Relaxed structures: Pm-3m TiIr3(110) on Cmcm Pd3S(110)

4 cells of TiIr3(110) on 3 of Pd3S(110), with [001] along [1-1-2]; the film is strained by +2.7% and +0.4% in the plane and −0.5% along its normal. The learned potential PET-MAD placed the film on the substrate, for up to three pairs of terminations. DFT then relaxed up to 6 Å on each side of the interface, with the rest of the substrate held and the rest of the film rigid, and the same atoms of each slab alone.

The interface (60 Ir, 54 Pd, 18 S and 20 Ti atoms), relaxed in r2SCAN+rVV10:
152
Lattice="4.5546 6.2993 0 -9.1092 6.2993 0 0 0 38.4" pbc="T T F"
S -1.406 1.577 6.542
S -5.961 7.877 6.542
S -1.406 7.877 6.542
Pd -2.531 4.716 7.299
Pd 2.023 4.716 7.299
Pd -2.531 11.015 7.299
Pd -0.294 3.124 7.846
Pd -4.848 6.319 7.835
Pd -0.293 6.319 7.835
Pd 4.261 6.319 7.835
Pd -4.848 9.423 7.846
Pd -0.294 9.423 7.846
Pd -7.194 7.869 8.452
Pd -2.64 7.869 8.452
Pd 1.915 7.869 8.452
S -3.907 4.725 9.147
S 0.647 4.725 9.147
S -3.907 11.024 9.147
Pd -6.224 4.731 9.871
Pd -1.67 4.731 9.871
Pd 2.885 4.731 9.871
Pd -0.415 1.57 10.196
Pd -4.97 7.869 10.196
Pd -0.415 7.869 10.196
S -7.292 7.875 10.808
S -2.737 7.875 10.808
S 1.817 7.876 10.808
Pd -3.993 4.722 11.494
Pd 0.561 4.722 11.494
Pd -3.993 11.021 11.494
Pd -1.749 3.15 12.171
Pd -6.304 6.299 12.171
Pd -1.749 6.299 12.171
Pd 2.805 6.299 12.171
Pd -6.304 9.449 12.171
Pd -1.749 9.449 12.171
Pd 0.497 1.575 12.822
Pd -4.058 7.874 12.822
Pd 0.497 7.874 12.822
S -5.33 4.741 13.498
S -0.708 4.718 13.486
S -5.419 11.055 13.552
Pd -3.132 4.93 14.089
Pd -3.161 10.822 14.154
Pd -1.706 1.538 14.438
Pd 1.436 4.003 14.551
Pd -1.766 7.914 14.591
Pd -6.301 7.585 14.706
S 0.603 1.756 15.079
S 0.571 7.551 15.074
S -3.993 8.45 15.053
Pd -5.528 4.366 15.752
Pd -1.01 5.191 15.78
Pd -4.623 12.309 15.863
Pd -3.144 3.115 16.104
Pd -3.922 6.517 16.227
Pd -5.551 9.721 16.261
Pd 1.683 6.107 16.486
Pd -0.356 2.749 16.826
Pd -2.856 9.2 16.978
Pd -6.769 6.654 17.24
Pd -0.57 7.662 17.16
S -2.665 4.838 17.48
S 3.173 5.053 17.889
Pd 1.734 3.291 18.396
Pd -4.843 3.71 18.43
Pd -0.161 0.647 18.481
Pd -2.62 2.019 18.502
Pd -0.307 5.2 18.484
Pd -4.937 8.298 18.518
Pd -2.627 6.857 18.616
S -6.78 5.044 18.883
Ir 1.93 5.994 19.889
Ti -0.298 7.569 19.95
Ir -2.591 9.164 19.875
Ir -0.36 2.854 19.967
Ti -2.549 4.403 19.965
Ir -4.859 6.007 19.986
Ti -7.119 7.575 20.007
Ti -4.863 10.679 19.991
Ir -0.315 0.497 21.204
Ir -2.603 2.026 21.203
Ir -4.862 3.629 21.217
Ir 1.963 3.621 21.17
Ir -7.161 5.221 21.241
Ir -0.286 5.221 21.202
Ir -2.567 6.804 21.246
Ir -4.852 8.369 21.219
Ti -0.319 2.853 22.612
Ir -2.586 4.418 22.558
Ti -4.847 5.993 22.604
Ti 1.982 5.99 22.586
Ir -7.13 7.566 22.575
Ir -0.308 7.571 22.564
Ti -2.581 9.14 22.604
Ir -4.864 10.723 22.555
Ir -0.319 0.489 23.905
Ir -2.572 2.044 23.903
Ir -4.87 3.635 23.904
Ir 1.959 3.636 23.892
Ir -7.134 5.204 23.917
Ir -0.288 5.202 23.906
Ir -2.587 6.786 23.913
Ir -4.849 8.354 23.904
Ir -0.304 2.845 25.261
Ti -2.582 4.418 25.262
Ir -4.859 5.994 25.261
Ir 1.973 5.994 25.261
Ti -7.136 7.568 25.262
Ti -0.305 7.568 25.262
Ir -2.582 9.144 25.261
Ti -4.859 10.717 25.262
Ir -0.305 0.482 26.611
Ir -2.581 2.055 26.613
Ir -4.859 3.632 26.611
Ir 1.973 3.632 26.611
Ir -7.135 5.204 26.613
Ir -0.304 5.205 26.613
Ir -2.582 6.781 26.611
Ir -4.858 8.354 26.613
Ti -0.306 2.846 27.975
Ir -2.58 4.418 27.95
Ti -4.861 5.995 27.975
Ti 1.971 5.995 27.975
Ir -7.135 7.568 27.95
Ir -0.303 7.568 27.95
Ti -2.584 9.145 27.975
Ir -4.858 10.717 27.95
Ir -0.297 0.481 29.302
Ir -2.592 2.055 29.304
Ir -4.852 3.631 29.302
Ir 1.98 3.631 29.302
Ir -7.147 5.205 29.304
Ir -0.315 5.205 29.304
Ir -2.575 6.78 29.302
Ir -4.87 8.355 29.304
Ir -0.303 2.845 30.683
Ti -2.579 4.424 30.667
Ir -4.858 5.995 30.683
Ir 1.974 5.995 30.683
Ti -7.133 7.573 30.667
Ti -0.301 7.573 30.667
Ir -2.581 9.145 30.683
Ti -4.856 10.723 30.667
Ir -0.265 0.445 31.887
Ir -2.614 2.093 31.889
Ir -4.82 3.595 31.887
Ir 2.012 3.595 31.887
Ir -7.168 5.242 31.889
Ir -0.336 5.242 31.889
Ir -2.543 6.744 31.887
Ir -4.891 8.392 31.889

The strained slab of Pm-3m TiIr3(110) alone (60 Ir and 20 Ti atoms), relaxed in r2SCAN+rVV10:
80
Lattice="4.5546 6.2993 0 -9.1092 6.2993 0 0 0 25.6" pbc="T T F"
Ir -0.294 2.828 6.891
Ti -2.572 4.404 6.91
Ir -4.849 5.978 6.891
Ir 1.984 5.978 6.891
Ti -7.126 7.553 6.91
Ti -0.293 7.553 6.91
Ir -2.571 9.127 6.891
Ti -4.848 10.703 6.91
Ir -0.298 0.473 8.007
Ir -2.567 2.034 8.007
Ir -4.853 3.623 8.007
Ir 1.98 3.623 8.007
Ir -7.122 5.183 8.008
Ir -0.29 5.183 8.007
Ir -2.575 6.772 8.007
Ir -4.844 8.333 8.008
Ti -0.294 2.829 9.449
Ir -2.571 4.403 9.395
Ti -4.848 5.979 9.449
Ti 1.983 5.979 9.449
Ir -7.125 7.552 9.394
Ir -0.293 7.552 9.395
Ti -2.572 9.129 9.449
Ir -4.848 10.702 9.395
Ir -0.3 0.469 10.747
Ir -2.565 2.038 10.747
Ir -4.854 3.618 10.747
Ir 1.978 3.618 10.747
Ir -7.119 5.188 10.747
Ir -0.287 5.188 10.747
Ir -2.577 6.768 10.747
Ir -4.842 8.338 10.747
Ir -0.293 2.829 12.102
Ti -2.571 4.402 12.103
Ir -4.848 5.979 12.102
Ir 1.984 5.979 12.102
Ti -7.125 7.552 12.103
Ti -0.294 7.552 12.103
Ir -2.571 9.128 12.102
Ti -4.848 10.702 12.103
Ir -0.294 0.466 13.452
Ir -2.57 2.039 13.454
Ir -4.848 3.616 13.452
Ir 1.984 3.616 13.452
Ir -7.124 5.189 13.454
Ir -0.292 5.189 13.454
Ir -2.571 6.766 13.452
Ir -4.847 8.339 13.454
Ti -0.295 2.83 14.816
Ir -2.569 4.403 14.791
Ti -4.85 5.98 14.816
Ti 1.982 5.98 14.816
Ir -7.124 7.552 14.791
Ir -0.292 7.552 14.791
Ti -2.573 9.129 14.816
Ir -4.846 10.702 14.791
Ir -0.286 0.466 16.143
Ir -2.581 2.04 16.145
Ir -4.841 3.615 16.143
Ir 1.991 3.615 16.143
Ir -7.136 5.19 16.145
Ir -0.304 5.19 16.145
Ir -2.563 6.765 16.143
Ir -4.858 8.339 16.145
Ir -0.292 2.83 17.524
Ti -2.568 4.408 17.508
Ir -4.847 5.98 17.524
Ir 1.985 5.98 17.524
Ti -7.122 7.558 17.508
Ti -0.29 7.558 17.508
Ir -2.569 9.129 17.524
Ti -4.845 10.708 17.508
Ir -0.254 0.43 18.728
Ir -2.602 2.077 18.73
Ir -4.809 3.579 18.728
Ir 2.023 3.579 18.728
Ir -7.157 5.227 18.73
Ir -0.325 5.227 18.73
Ir -2.532 6.729 18.728
Ir -4.88 8.377 18.73

The interface (60 Ir, 54 Pd, 18 S and 20 Ti atoms), relaxed in r2SCAN+rVV10:
152
Lattice="4.5546 6.2993 0 -9.1092 6.2993 0 0 0 38.4" pbc="T T F"
S -1.406 1.577 6.522
S -5.961 7.877 6.522
S -1.406 7.877 6.522
Pd -2.531 4.716 7.28
Pd 2.023 4.716 7.28
Pd -2.531 11.015 7.28
Pd -0.294 3.124 7.826
Pd -4.848 6.319 7.815
Pd -0.293 6.319 7.815
Pd 4.261 6.319 7.815
Pd -4.848 9.423 7.826
Pd -0.294 9.423 7.826
Pd -7.194 7.869 8.432
Pd -2.64 7.869 8.432
Pd 1.915 7.869 8.432
S -3.907 4.725 9.127
S 0.647 4.725 9.127
S -3.907 11.024 9.127
Pd -6.224 4.731 9.851
Pd -1.67 4.731 9.851
Pd 2.885 4.731 9.851
Pd -0.415 1.57 10.176
Pd -4.97 7.869 10.176
Pd -0.415 7.869 10.176
S -7.292 7.875 10.789
S -2.737 7.875 10.789
S 1.817 7.876 10.789
Pd -3.993 4.722 11.474
Pd 0.561 4.722 11.474
Pd -3.993 11.021 11.474
Pd -1.749 3.15 12.152
Pd -6.304 6.299 12.152
Pd -1.749 6.299 12.152
Pd 2.805 6.299 12.152
Pd -6.304 9.449 12.152
Pd -1.749 9.449 12.152
Pd 0.497 1.575 12.802
Pd -4.058 7.874 12.802
Pd 0.497 7.874 12.802
S -5.387 4.708 13.539
S -0.786 4.733 13.511
S -5.32 11.029 13.462
Pd 1.489 4.87 14.025
Pd -3.15 4.596 14.087
Pd -3.323 10.294 14.341
Pd -1.788 1.656 14.508
Pd -6.326 7.741 14.47
Pd -1.832 7.95 14.972
S 0.5 1.413 15.086
S 0.441 7.851 15.076
S -4.115 7.981 15.115
Pd 3.971 5.662 15.65
Pd -1.028 4.693 15.818
Pd -5.689 4.394 15.902
Pd 1.343 3.284 16.08
Pd -3.612 6.101 16.27
Pd 1.199 6.194 16.383
Pd -3.225 3.068 16.496
Pd -5.049 9.356 16.631
Pd -7.267 6.677 16.861
Pd -0.611 1.854 17.193
S 2.495 4.715 17.618
Pd -1.502 6.847 17.758
S -2.375 4.656 17.909
Pd -2.812 9.869 17.976
S -5.87 5.34 18.052
Pd -0.132 4.307 18.441
Pd -4.531 7.369 18.458
Pd -4.692 12.025 18.539
Pd 1.917 7.411 18.601
Pd -7.019 8.827 18.615
Pd -0.292 8.982 18.618
Ir -2.468 3.456 19.905
Ir 2.131 4.961 19.938
Ir -7.068 6.511 19.929
Ir -0.176 1.81 19.968
Ir -4.779 4.972 20.008
Ir -0.177 6.612 20.032
Ir -2.426 8.11 19.988
Ir -4.694 9.676 19.985
Ir -0.179 4.211 21.217
Ti -2.5 5.763 21.317
Ir -4.725 7.341 21.263
Ir 2.102 7.342 21.252
Ti -7.019 8.894 21.282
Ti -0.137 8.956 21.323
Ir -2.465 10.456 21.293
Ti -4.695 12.063 21.287
Ir -0.174 1.831 22.612
Ir -2.447 3.405 22.599
Ir -4.722 4.979 22.643
Ir 2.099 4.978 22.616
Ir -7.001 6.545 22.597
Ir -0.188 6.54 22.633
Ir -2.458 8.107 22.623
Ir -4.749 9.702 22.611
Ti -0.173 4.187 23.968
Ir -2.446 5.759 23.972
Ti -4.735 7.337 23.982
Ti 2.102 7.339 23.98
Ir -7.017 8.912 23.966
Ir -0.177 8.909 23.976
Ti -2.46 10.485 23.965
Ir -4.735 12.067 23.965
Ir -0.175 1.822 25.31
Ir -2.454 3.399 25.308
Ir -4.73 4.972 25.31
Ir 2.102 4.972 25.31
Ir -7.008 6.549 25.308
Ir -0.176 6.549 25.308
Ir -2.453 8.122 25.31
Ir -4.731 9.698 25.308
Ir -0.176 4.187 26.66
Ti -2.454 5.76 26.66
Ir -4.731 7.336 26.66
Ir 2.101 7.336 26.66
Ti -7.008 8.91 26.66
Ti -0.176 8.91 26.66
Ir -2.453 10.486 26.66
Ti -4.731 12.059 26.66
Ir -0.176 1.821 28.016
Ir -2.452 3.399 28.015
Ir -4.731 4.971 28.016
Ir 2.101 4.971 28.016
Ir -7.007 6.549 28.015
Ir -0.175 6.548 28.015
Ir -2.453 8.121 28.016
Ir -4.73 9.698 28.015
Ti -0.181 4.187 29.329
Ti -4.736 7.337 29.329
Ti 2.096 7.337 29.329
Ti -2.458 10.487 29.329
Ir -2.452 5.76 29.356
Ir -7.006 8.909 29.356
Ir -0.174 8.909 29.356
Ir -4.729 12.059 29.356
Ir -0.173 1.821 30.766
Ir -2.457 3.397 30.765
Ir -4.727 4.971 30.766
Ir 2.105 4.971 30.766
Ir -7.012 6.547 30.765
Ir -0.18 6.547 30.765
Ir -2.45 8.12 30.766
Ir -4.734 9.697 30.765
Ir -0.174 4.183 31.892
Ti -2.453 5.761 31.852
Ir -4.728 7.333 31.892
Ir 2.104 7.333 31.892
Ti -7.008 8.91 31.852
Ti -0.176 8.91 31.852
Ir -2.451 10.482 31.892
Ti -4.731 12.06 31.852

The strained slab of Pm-3m TiIr3(110) alone (60 Ir and 20 Ti atoms), relaxed in r2SCAN+rVV10:
80
Lattice="4.5546 6.2993 0 -9.1092 6.2993 0 0 0 25.6" pbc="T T F"
Ir -0.151 1.761 6.875
Ir -2.517 3.428 6.875
Ir -4.705 4.91 6.875
Ir 2.127 4.91 6.875
Ir -7.072 6.578 6.875
Ir -0.24 6.578 6.875
Ir -2.428 8.06 6.875
Ir -4.795 9.727 6.875
Ir -0.196 4.17 8.112
Ti -2.475 5.745 8.133
Ir -4.751 7.319 8.112
Ir 2.081 7.319 8.112
Ti -7.029 8.895 8.133
Ti -0.196 8.895 8.133
Ir -2.473 10.469 8.112
Ti -4.751 12.044 8.133
Ir -0.204 1.816 9.456
Ir -2.465 3.373 9.456
Ir -4.758 4.966 9.456
Ir 2.074 4.966 9.456
Ir -7.02 6.523 9.456
Ir -0.188 6.523 9.456
Ir -2.481 8.115 9.456
Ir -4.743 9.673 9.456
Ti -0.196 4.17 10.828
Ir -2.473 5.744 10.82
Ti -4.75 7.319 10.828
Ti 2.081 7.319 10.828
Ir -7.028 8.894 10.82
Ir -0.196 8.894 10.82
Ti -2.473 10.469 10.828
Ir -4.75 12.044 10.82
Ir -0.195 1.806 12.148
Ir -2.474 3.383 12.146
Ir -4.75 4.956 12.148
Ir 2.082 4.956 12.148
Ir -7.028 6.532 12.146
Ir -0.196 6.532 12.146
Ir -2.472 8.105 12.148
Ir -4.751 9.682 12.146
Ir -0.196 4.171 13.498
Ti -2.473 5.744 13.498
Ir -4.75 7.32 13.498
Ir 2.081 7.32 13.498
Ti -7.028 8.894 13.498
Ti -0.196 8.894 13.498
Ir -2.473 10.47 13.498
Ti -4.751 12.043 13.498
Ir -0.196 1.805 14.854
Ir -2.472 3.383 14.852
Ir -4.75 4.955 14.854
Ir 2.082 4.955 14.854
Ir -7.027 6.532 14.852
Ir -0.195 6.532 14.852
Ir -2.473 8.105 14.854
Ir -4.749 9.682 14.852
Ti -0.201 4.171 16.167
Ir -2.471 5.744 16.194
Ti -4.755 7.321 16.167
Ti 2.076 7.321 16.167
Ir -7.026 8.893 16.194
Ir -0.194 8.893 16.194
Ti -2.478 10.47 16.167
Ir -4.749 12.043 16.194
Ir -0.193 1.805 17.604
Ir -2.477 3.381 17.603
Ir -4.747 4.955 17.604
Ir 2.085 4.955 17.604
Ir -7.031 6.531 17.603
Ir -0.2 6.531 17.603
Ir -2.47 8.104 17.604
Ir -4.754 9.681 17.603
Ir -0.193 4.167 18.73
Ti -2.473 5.744 18.691
Ir -4.748 7.317 18.73
Ir 2.084 7.317 18.73
Ti -7.028 8.894 18.691
Ti -0.196 8.894 18.691
Ir -2.471 10.466 18.73
Ti -4.75 12.044 18.691

The interface (60 Ir, 54 Pd, 18 S and 20 Ti atoms), relaxed in r2SCAN+rVV10:
152
Lattice="4.5546 6.2993 0 -9.1092 6.2993 0 0 0 38.4" pbc="T T F"
Pd -1.843 4.106 6.651
Pd 2.712 4.106 6.651
Pd -1.843 10.405 6.651
Pd 0.256 1.739 6.862
Pd -4.299 8.038 6.862
Pd 0.256 8.038 6.862
S -2.038 1.783 6.965
S -6.593 8.082 6.965
S -2.038 8.082 6.965
Pd -4.052 4.521 8.15
Pd 0.503 4.521 8.15
Pd -4.052 10.82 8.15
Pd -6.284 6.282 8.503
Pd -1.73 6.282 8.503
Pd 2.825 6.282 8.503
Pd -1.75 2.934 9.009
Pd -6.304 9.233 9.009
Pd -1.75 9.233 9.009
Pd 0.544 1.288 9.496
Pd -4.01 7.587 9.496
Pd 0.544 7.587 9.496
S -5.397 4.754 10.048
S -0.843 4.754 10.048
S -5.398 11.053 10.048
Pd -3.114 4.874 10.713
Pd 1.441 4.874 10.713
Pd -3.114 11.173 10.713
Pd -1.786 1.366 11.139
Pd -6.341 7.665 11.139
Pd -1.786 7.665 11.139
S 0.421 1.575 11.738
S -4.133 7.874 11.738
S 0.421 7.874 11.738
Pd -5.398 4.724 12.437
Pd -0.843 4.724 12.437
Pd -5.398 11.024 12.437
Pd -3.152 3.15 13.088
Pd 1.403 3.15 13.088
Pd -7.706 6.299 13.088
Pd -3.152 6.299 13.088
Pd 1.403 6.299 13.088
Pd -3.152 9.449 13.088
Pd -0.911 1.612 13.706
Pd -5.471 7.854 13.659
Pd -0.91 7.916 13.742
S -2.149 4.733 14.415
S 2.28 4.714 14.501
S -2.248 10.968 14.536
Pd -4.47 4.607 15.082
Pd -4.617 10.937 15.183
Pd 0.458 5.765 15.64
Pd -7.788 7.479 15.599
Pd -3.184 7.993 15.598
Pd 1.454 8.28 15.558
S -5.463 7.646 15.857
S -0.855 1.819 15.951
S -0.89 7.683 16.035
Pd -2.079 4.879 16.76
Pd -2.449 10.996 16.941
Pd 0.353 3.491 16.958
Pd 3.061 6.254 17.054
Pd -6.104 9.348 17.159
Pd -4.516 6.198 17.344
Pd -0.176 9.41 17.455
Pd 0.674 1.099 18.32
Pd -1.764 2.478 18.302
Pd -1.571 7.248 18.302
Pd -3.748 8.815 18.292
Pd 0.691 5.729 18.387
S -3.496 4.506 18.689
S 3.15 4.556 18.762
S -6.537 6.031 18.791
Ir -3.898 11.274 19.72
Ti 0.594 3.401 19.799
Ir -1.543 4.972 19.774
Ir -6.153 8.121 19.775
Ir 0.639 8.075 19.814
Ti -1.663 9.631 19.815
Ti -3.823 6.663 19.903
Ti 2.874 6.677 19.897
Ir -3.916 4.199 21.04
Ir -3.886 8.938 21.046
Ir 0.647 1.052 21.075
Ir -1.614 2.636 21.054
Ir 2.889 4.22 21.063
Ir -6.155 5.753 21.063
Ir 0.652 5.78 21.099
Ir -1.631 7.35 21.054
Ir 0.668 3.406 22.408
Ir -3.9 6.564 22.436
Ir -1.608 9.718 22.399
Ti -1.612 4.976 22.473
Ir 2.958 6.56 22.45
Ti -6.175 8.141 22.452
Ti 0.671 8.144 22.469
Ti -3.89 11.289 22.467
Ir 0.678 1.04 23.761
Ir -1.623 2.633 23.775
Ir -3.875 4.196 23.76
Ir 2.953 4.193 23.763
Ir -6.175 5.773 23.772
Ir 0.659 5.778 23.777
Ir -1.603 7.345 23.763
Ir -3.897 8.93 23.759
Ti 0.663 3.412 25.123
Ir -1.615 4.988 25.123
Ti -3.892 6.562 25.123
Ti 2.94 6.562 25.123
Ir -6.169 8.138 25.123
Ir 0.663 8.138 25.123
Ti -1.615 9.711 25.123
Ir -3.892 11.288 25.123
Ir 0.664 1.049 26.475
Ir -1.615 2.626 26.473
Ir -3.891 4.199 26.475
Ir 2.941 4.199 26.475
Ir -6.17 5.775 26.473
Ir 0.662 5.775 26.473
Ir -1.614 7.348 26.475
Ir -3.892 8.925 26.473
Ir 0.664 3.412 27.812
Ti -1.616 4.989 27.837
Ir -3.89 6.562 27.812
Ir 2.942 6.562 27.812
Ti -6.171 8.139 27.837
Ti 0.661 8.139 27.837
Ir -1.613 9.712 27.812
Ti -3.894 11.289 27.837
Ir 0.652 1.05 29.166
Ir -1.607 2.625 29.164
Ir -3.902 4.199 29.166
Ir 2.93 4.199 29.166
Ir -6.162 5.774 29.164
Ir 0.67 5.774 29.164
Ir -1.625 7.349 29.166
Ir -3.885 8.924 29.164
Ti 0.666 3.418 30.529
Ir -1.613 4.989 30.545
Ti -3.889 6.567 30.529
Ti 2.943 6.567 30.529
Ir -6.168 8.139 30.545
Ir 0.664 8.139 30.545
Ti -1.611 9.717 30.529
Ir -3.89 11.289 30.545
Ir -1.575 2.589 31.749
Ir -6.13 5.739 31.749
Ir 0.702 5.739 31.749
Ir -3.853 8.888 31.749
Ir 0.631 1.087 31.751
Ir -3.924 4.237 31.751
Ir 2.908 4.237 31.751
Ir -1.646 7.386 31.751
